Relaxed structures: Pm-3m ScPt(110) on Pnma ScAlO3(110)

6 cells of ScPt(110) on 2 of ScAlO3(110), with [1-10] along [1-10]; the film is strained by +0.1% and −4.3% in the plane and +2.0% along its normal. The learned potential PET-MAD placed the film on the substrate, for up to three pairs of terminations. DFT then relaxed up to 6 Å on each side of the interface, with the rest of the substrate held and the rest of the film rigid, and the same atoms of each slab alone.

The interface (36 Al, 108 O, 30 Pt and 66 Sc atoms), relaxed in r2SCAN+rVV10:
240
Lattice="0 8.8816 0 -9.8511 0 0 0 0 44.8" pbc="T T F"
O -7.629 8.846 6.988
O -2.704 8.846 6.988
Sc -7.193 1.879 7.172
Sc -2.268 1.879 7.172
O -5.219 1.795 7.334
O -0.294 1.795 7.334
O -6.582 3.928 7.605
O -1.657 3.928 7.605
Al -5.014 3.369 8.328
Al -0.088 3.369 8.328
Al -7.407 7.834 8.358
Al -2.482 7.834 8.358
O -8.303 2.369 8.822
O -3.377 2.369 8.822
O -9.25 4.911 8.961
O -4.324 4.911 8.961
Sc -9.705 0.689 9.056
Sc -4.78 0.689 9.056
O -6.554 6.521 9.164
O -1.628 6.521 9.164
O -8.952 7.657 9.226
O -4.027 7.657 9.226
O -6.744 0.279 9.447
O -1.819 0.279 9.447
Sc -7.328 4.582 9.382
Sc -2.403 4.582 9.382
O -5.816 2.71 9.827
O -0.89 2.71 9.827
Al -4.953 6.27 10.136
Al -0.028 6.27 10.136
Al -7.369 1.861 10.409
Al -2.444 1.861 10.409
O -8.858 0.883 10.915
O -3.933 0.883 10.915
Sc -7.499 7.919 11.119
Sc -2.574 7.919 11.119
O -7.977 3.455 11.166
O -3.052 3.455 11.166
O -5.878 5.014 11.272
O -0.952 5.014 11.272
O -8.378 6.071 11.355
O -3.452 6.071 11.355
O -5.524 7.622 11.51
O -0.599 7.622 11.51
Sc -5.017 3.153 11.697
Sc -0.091 3.153 11.697
O -6.433 1.281 11.888
O -1.508 1.281 11.888
Al -4.928 0.325 12.417
Al -0.003 0.325 12.417
Al -7.391 4.788 12.361
Al -2.465 4.788 12.361
O -8.329 8.266 12.971
O -3.404 8.266 12.971
Sc -9.747 6.443 13.165
Sc -4.822 6.443 13.165
O -9.266 1.919 13.278
O -4.34 1.919 13.278
O -6.447 3.487 13.437
O -1.522 3.487 13.437
O -8.91 4.528 13.482
O -3.984 4.528 13.482
O -6.803 6.096 13.642
O -1.878 6.096 13.642
Sc -7.285 1.573 13.755
Sc -2.359 1.573 13.755
O -5.867 8.63 13.948
O -0.941 8.63 13.948
Al -4.926 3.24 14.516
Al 0 3.24 14.516
Al -7.388 7.68 14.516
Al -2.463 7.68 14.516
O -8.91 6.73 15.083
O -3.984 6.73 15.083
Sc -7.492 4.907 15.277
Sc -2.567 4.907 15.277
O -7.973 0.383 15.39
O -3.048 0.383 15.39
O -5.867 1.951 15.549
O -0.941 1.951 15.549
O -8.329 2.992 15.595
O -3.404 2.992 15.595
O -5.511 4.56 15.754
O -0.585 4.56 15.754
Sc -5.029 0.036 15.867
Sc -0.104 0.036 15.867
O -6.447 7.094 16.061
O -1.522 7.094 16.061
Al -7.388 1.703 16.628
Al -2.463 1.703 16.628
Al -4.926 6.144 16.628
Al 0 6.144 16.628
O -8.329 5.194 17.196
O -3.404 5.194 17.196
Sc -9.747 3.37 17.389
Sc -4.822 3.37 17.389
O -9.266 7.729 17.502
O -4.34 7.729 17.502
O -6.447 0.415 17.662
O -1.522 0.415 17.662
O -8.91 1.456 17.707
O -3.984 1.456 17.707
O -6.803 3.023 17.866
O -1.878 3.023 17.866
Sc -7.285 7.382 17.98
Sc -2.359 7.382 17.98
O -5.867 5.558 18.173
O -0.941 5.558 18.173
Al -4.926 0.167 18.741
Al 0 0.167 18.741
Al -7.388 4.608 18.741
Al -2.463 4.608 18.741
O -8.91 3.658 19.308
O -3.984 3.658 19.308
Sc -7.492 1.834 19.501
Sc -2.567 1.834 19.501
O -7.973 6.193 19.615
O -3.048 6.193 19.615
O -5.867 7.76 19.774
O -0.941 7.76 19.774
O -8.329 8.802 19.819
O -3.404 8.802 19.819
O -5.511 1.488 19.979
O -0.585 1.488 19.979
Sc -5.029 5.846 20.092
Sc -0.104 5.846 20.092
O -6.447 4.022 20.285
O -1.522 4.022 20.285
Al -4.924 3.085 20.846
Al -0.002 3.075 20.851
Al -7.378 7.504 20.874
Al -2.466 7.504 20.871
O -8.339 2.116 21.385
O -3.419 2.113 21.404
Sc -9.741 0.281 21.577
Sc -4.826 0.282 21.563
O -9.279 4.667 21.722
O -4.32 4.657 21.777
O -6.414 6.206 21.863
O -1.504 6.252 21.899
O -8.905 7.264 21.945
O -3.976 7.292 21.987
Sc -7.309 4.344 22.137
O -6.772 8.839 22.116
O -1.88 8.83 22.075
Sc -2.322 4.363 22.207
O -5.917 2.515 22.336
O -0.936 2.467 22.381
Al -2.445 1.537 22.881
Al -7.398 1.57 22.907
Al -4.92 6.004 23.094
Al -0.012 6 23.076
O -8.855 0.562 23.458
O -4.008 0.672 23.507
O -8.07 3.129 23.807
O -2.974 3.136 23.84
Sc -7.575 7.629 23.758
Sc -2.491 7.711 23.785
O -0.96 4.71 23.949
O -5.889 4.642 23.999
O -8.273 5.738 24.009
O -3.328 5.805 24.109
Sc -4.945 2.855 24.154
O -5.648 7.311 24.19
Sc -0.247 2.777 24.347
O -0.589 7.362 24.254
O -1.584 0.855 24.46
O -6.336 1.167 24.557
Al -5.062 8.821 24.779
Al -7.43 4.479 24.877
Al -9.766 0.009 24.955
Al -2.39 4.607 25.09
O -8.18 8.201 25.718
O -9.468 1.557 25.799
O -3.794 8.569 25.931
O -1.535 3.335 26.021
Sc -2.733 1.544 26.087
O -4.355 2.76 26.062
Sc -7.549 1.509 26.214
O -7.4 3.573 26.323
Sc -7.787 7.709 27.747
Sc -4.351 8.058 27.904
Sc -4.535 3.382 27.995
Sc -1.143 3.57 28.022
Sc -7.7 3.736 28.305
Pt -2.853 5.703 28.404
Sc -1.165 7.908 28.375
Pt -6.276 1.121 28.509
Pt -5.905 5.814 28.522
Pt -9.298 1.287 28.604
Pt -2.637 1.317 28.642
Pt -9.45 5.749 28.603
Sc -4.469 1.276 30.625
Pt -6.103 3.476 30.631
Sc -7.74 1.208 30.69
Sc -1.088 1.371 30.745
Pt -2.863 3.475 30.677
Pt -9.266 3.56 30.719
Sc -1.213 5.644 30.688
Sc -4.412 5.732 30.655
Sc -7.681 5.845 30.651
Pt -9.507 7.914 30.721
Pt -5.991 7.96 30.723
Pt -2.754 7.969 30.664
Pt -9.357 1.29 33.008
Pt -6.073 1.29 33.008
Pt -2.789 1.29 33.008
Sc -7.715 3.511 33.008
Sc -4.431 3.511 33.008
Sc -1.148 3.511 33.008
Pt -9.357 5.731 33.008
Pt -6.073 5.731 33.008
Pt -2.789 5.731 33.008
Sc -7.715 7.951 33.008
Sc -4.431 7.951 33.008
Sc -1.148 7.951 33.008
Sc -7.715 1.283 35.328
Sc -4.431 1.283 35.328
Sc -1.147 1.283 35.328
Sc -7.715 5.724 35.328
Sc -4.431 5.724 35.328
Sc -1.147 5.724 35.328
Pt -9.361 3.503 35.372
Pt -6.077 3.503 35.372
Pt -2.793 3.503 35.372
Pt -9.361 7.944 35.372
Pt -6.077 7.944 35.372
Pt -2.793 7.944 35.372
Pt -9.356 1.282 37.443
Pt -6.072 1.282 37.443
Pt -2.788 1.282 37.443
Pt -9.356 5.723 37.443
Pt -6.072 5.723 37.443
Pt -2.788 5.723 37.443
Sc -7.712 3.504 37.775
Sc -4.428 3.504 37.775
Sc -1.145 3.504 37.775
Sc -7.712 7.944 37.775
Sc -4.428 7.944 37.775
Sc -1.145 7.944 37.775

The strained slab of Pm-3m ScPt(110) alone (30 Pt and 30 Sc atoms), relaxed in r2SCAN+rVV10:
60
Lattice="0 8.8816 0 -9.8511 0 0 0 0 23.04" pbc="T T F"
Sc -7.757 3.63 6.746
Sc -4.474 3.63 6.746
Sc -1.19 3.63 6.746
Sc -7.757 8.07 6.746
Sc -4.474 8.07 6.746
Sc -1.19 8.07 6.746
Pt -9.4 1.409 7.077
Pt -6.116 1.409 7.077
Pt -2.832 1.409 7.077
Pt -9.4 5.85 7.077
Pt -6.116 5.85 7.077
Pt -2.832 5.85 7.077
Sc -7.758 1.41 9.211
Sc -4.475 1.41 9.211
Sc -1.191 1.41 9.211
Pt -9.401 3.63 9.155
Pt -6.117 3.63 9.155
Pt -2.833 3.63 9.155
Sc -7.758 5.851 9.211
Sc -4.475 5.851 9.211
Sc -1.191 5.851 9.211
Pt -9.401 8.071 9.155
Pt -6.117 8.071 9.155
Pt -2.833 8.071 9.155
Pt -9.399 1.412 11.521
Pt -6.116 1.412 11.521
Pt -2.832 1.412 11.521
Sc -7.758 3.632 11.521
Sc -4.474 3.632 11.521
Sc -1.19 3.632 11.521
Pt -9.399 5.853 11.521
Pt -6.116 5.853 11.521
Pt -2.832 5.853 11.521
Sc -7.758 8.073 11.521
Sc -4.474 8.073 11.521
Sc -1.19 8.073 11.521
Sc -7.757 1.405 13.842
Sc -4.474 1.405 13.842
Sc -1.19 1.405 13.842
Sc -7.757 5.846 13.842
Sc -4.474 5.846 13.842
Sc -1.19 5.846 13.842
Pt -9.403 3.625 13.886
Pt -6.12 3.625 13.886
Pt -2.836 3.625 13.886
Pt -9.403 8.066 13.886
Pt -6.12 8.066 13.886
Pt -2.836 8.066 13.886
Pt -9.399 1.404 15.957
Pt -6.115 1.404 15.957
Pt -2.831 1.404 15.957
Pt -9.399 5.844 15.957
Pt -6.115 5.844 15.957
Pt -2.831 5.844 15.957
Sc -7.755 3.625 16.288
Sc -4.471 3.625 16.288
Sc -1.187 3.625 16.288
Sc -7.755 8.066 16.288
Sc -4.471 8.066 16.288
Sc -1.187 8.066 16.288

The interface (36 Al, 108 O, 30 Pt and 66 Sc atoms), relaxed in r2SCAN+rVV10:
240
Lattice="0 8.8816 0 -9.8511 0 0 0 0 44.8" pbc="T T F"
O -7.998 6.829 7.047
O -3.072 6.829 7.047
Sc -9.768 6.394 7.541
Sc -4.843 6.394 7.541
O -5.65 8.263 7.491
O -0.724 8.263 7.491
O -5.982 4.434 7.638
O -1.056 4.434 7.638
Al -7.2 7.757 8.299
Al -2.274 7.757 8.299
Al -9.748 3.493 8.532
Al -4.823 3.493 8.532
O -8.569 2.21 8.644
O -3.644 2.21 8.644
Sc -9.816 0.516 9.019
Sc -4.891 0.516 9.019
O -9.031 5.021 9.149
O -4.105 5.021 9.149
O -6.333 6.539 9.358
O -1.407 6.539 9.358
O -8.812 7.615 9.413
O -3.886 7.615 9.413
O -6.874 0.311 9.491
O -1.948 0.311 9.491
Sc -7.085 4.671 9.455
Sc -2.159 4.671 9.455
O -5.956 2.799 9.748
O -1.03 2.799 9.748
Al -7.49 1.868 10.313
Al -2.565 1.868 10.313
Al -9.761 6.303 10.424
Al -4.835 6.303 10.424
O -8.966 0.933 10.957
O -4.041 0.933 10.957
O -8.021 3.464 11.152
O -3.095 3.464 11.152
Sc -7.483 8.005 11.176
Sc -2.558 8.005 11.176
O -5.838 4.973 11.368
O -0.913 4.973 11.368
O -8.318 6.104 11.531
O -3.392 6.104 11.531
O -5.509 7.624 11.623
O -0.583 7.624 11.623
Sc -5.052 3.058 11.739
Sc -0.127 3.058 11.739
O -6.481 1.282 11.914
O -1.556 1.282 11.914
Al -7.398 4.769 12.449
Al -2.472 4.769 12.449
Al -4.935 0.327 12.492
Al -0.009 0.327 12.492
O -8.329 8.266 13.053
O -3.404 8.266 13.053
Sc -9.747 6.443 13.246
Sc -4.822 6.443 13.246
O -9.266 1.919 13.36
O -4.34 1.919 13.36
O -6.447 3.487 13.519
O -1.522 3.487 13.519
O -8.91 4.528 13.564
O -3.984 4.528 13.564
O -6.803 6.096 13.723
O -1.878 6.096 13.723
Sc -7.285 1.573 13.837
Sc -2.359 1.573 13.837
O -5.867 8.63 14.03
O -0.941 8.63 14.03
Al -4.926 3.24 14.598
Al 0 3.24 14.598
Al -7.388 7.68 14.598
Al -2.463 7.68 14.598
O -8.91 6.73 15.165
O -3.984 6.73 15.165
Sc -7.492 4.907 15.359
Sc -2.567 4.907 15.359
O -7.973 0.383 15.472
O -3.048 0.383 15.472
O -5.867 1.951 15.631
O -0.941 1.951 15.631
O -8.329 2.992 15.677
O -3.404 2.992 15.677
O -5.511 4.56 15.836
O -0.585 4.56 15.836
Sc -5.029 0.036 15.949
Sc -0.104 0.036 15.949
O -6.447 7.094 16.142
O -1.522 7.094 16.142
Al -7.388 1.703 16.71
Al -2.463 1.703 16.71
Al -4.926 6.144 16.71
Al 0 6.144 16.71
O -8.329 5.194 17.278
O -3.404 5.194 17.278
Sc -9.747 3.37 17.471
Sc -4.822 3.37 17.471
O -9.266 7.729 17.584
O -4.34 7.729 17.584
O -6.447 0.415 17.743
O -1.522 0.415 17.743
O -8.91 1.456 17.789
O -3.984 1.456 17.789
O -6.803 3.023 17.948
O -1.878 3.023 17.948
Sc -7.285 7.382 18.061
Sc -2.359 7.382 18.061
O -5.867 5.558 18.255
O -0.941 5.558 18.255
Al -4.926 0.167 18.822
Al 0 0.167 18.822
Al -7.388 4.608 18.822
Al -2.463 4.608 18.822
O -8.91 3.658 19.39
O -3.984 3.658 19.39
Sc -7.492 1.834 19.583
Sc -2.567 1.834 19.583
O -7.973 6.193 19.697
O -3.048 6.193 19.697
O -5.867 7.76 19.856
O -0.941 7.76 19.856
O -8.329 8.802 19.901
O -3.404 8.802 19.901
O -5.511 1.488 20.06
O -0.585 1.488 20.06
Sc -5.029 5.846 20.174
Sc -0.104 5.846 20.174
O -6.447 4.022 20.367
O -1.522 4.022 20.367
Al -9.838 3.068 20.937
Al -2.468 7.51 20.927
Al -4.921 3.083 20.962
Al -7.392 7.521 20.953
O -8.315 2.103 21.49
O -3.392 2.12 21.509
Sc -4.825 0.319 21.668
Sc -9.742 0.363 21.735
O -9.268 4.672 21.785
O -4.324 4.688 21.83
O -6.455 6.206 21.906
O -1.557 6.223 21.982
O -4.016 7.3 22.016
O -8.952 7.298 22.067
O -1.872 8.824 22.147
Sc -7.285 4.303 22.23
Sc -2.346 4.253 22.229
O -6.792 8.83 22.231
O -5.84 2.526 22.496
O -0.912 2.455 22.476
Al -4.979 6.027 23.036
Al -7.328 1.543 23.095
Al -2.445 1.552 23.089
Al -0.062 5.928 23.056
O -3.93 0.508 23.644
O -8.881 0.627 23.729
O -8.014 3.09 23.832
Sc -2.505 7.742 23.78
O -3.104 3.106 23.92
Sc -7.705 7.651 23.862
O -1.043 4.601 23.956
O -5.962 4.739 24.042
O -8.383 5.707 24.125
O -3.467 5.925 24.215
O -5.739 7.259 24.291
O -0.679 7.24 24.423
O -1.485 0.922 24.527
Sc -0.092 2.696 24.501
Sc -5.14 2.923 24.588
O -6.309 1.148 24.653
Al -5.102 8.822 24.852
Al -7.517 4.336 25.028
Al -2.628 4.498 25.012
Al -0.082 0.014 25.292
O -8.433 7.841 25.744
Sc -9.785 5.907 25.95
O -9.008 4.02 25.988
O -4.111 4.137 25.984
Sc -4.919 6.086 25.964
O -4.211 8.075 26.14
O -6.505 3.55 26.268
O -1.641 4.892 26.382
Pt -0.166 1.393 27.499
Sc -8.112 8.279 27.694
Sc -8.074 3.607 27.794
Sc -4.93 3.656 27.826
Sc -1.537 3.942 28.108
Sc -4.715 8.326 28.103
Pt -6.414 6.09 28.271
Sc -1.527 8.161 28.273
Pt -6.429 1.453 28.528
Pt -3.089 1.632 28.477
Pt -3.419 5.949 28.572
Pt -9.573 6.087 28.578
Sc -8.172 1.534 30.454
Sc -1.477 1.675 30.519
Pt -9.608 3.822 30.536
Pt -6.547 3.797 30.464
Sc -4.797 1.637 30.568
Pt -3.189 3.832 30.622
Sc -4.884 6.015 30.6
Sc -1.537 5.994 30.586
Sc -8.015 6.089 30.594
Pt -6.411 8.254 30.636
Pt -3.134 8.262 30.615
Pt -9.817 8.28 30.656
Pt -9.74 1.621 32.895
Pt -6.456 1.621 32.895
Pt -3.172 1.621 32.895
Sc -8.098 3.842 32.895
Sc -4.814 3.842 32.895
Sc -1.53 3.842 32.895
Pt -9.74 6.062 32.895
Pt -6.456 6.062 32.895
Pt -3.172 6.062 32.895
Sc -8.098 8.283 32.895
Sc -4.814 8.283 32.895
Sc -1.53 8.283 32.895
Sc -8.098 1.614 35.216
Sc -4.814 1.614 35.216
Sc -1.53 1.614 35.216
Sc -8.098 6.055 35.216
Sc -4.814 6.055 35.216
Sc -1.53 6.055 35.216
Pt -9.744 3.835 35.26
Pt -6.46 3.835 35.26
Pt -3.176 3.835 35.26
Pt -9.744 8.275 35.26
Pt -6.46 8.275 35.26
Pt -3.176 8.275 35.26
Pt -9.739 1.613 37.331
Pt -6.455 1.613 37.331
Pt -3.171 1.613 37.331
Pt -9.739 6.054 37.331
Pt -6.455 6.054 37.331
Pt -3.171 6.054 37.331
Sc -8.095 3.835 37.663
Sc -4.811 3.835 37.663
Sc -1.528 3.835 37.663
Sc -8.095 8.275 37.663
Sc -4.811 8.275 37.663
Sc -1.528 8.275 37.663
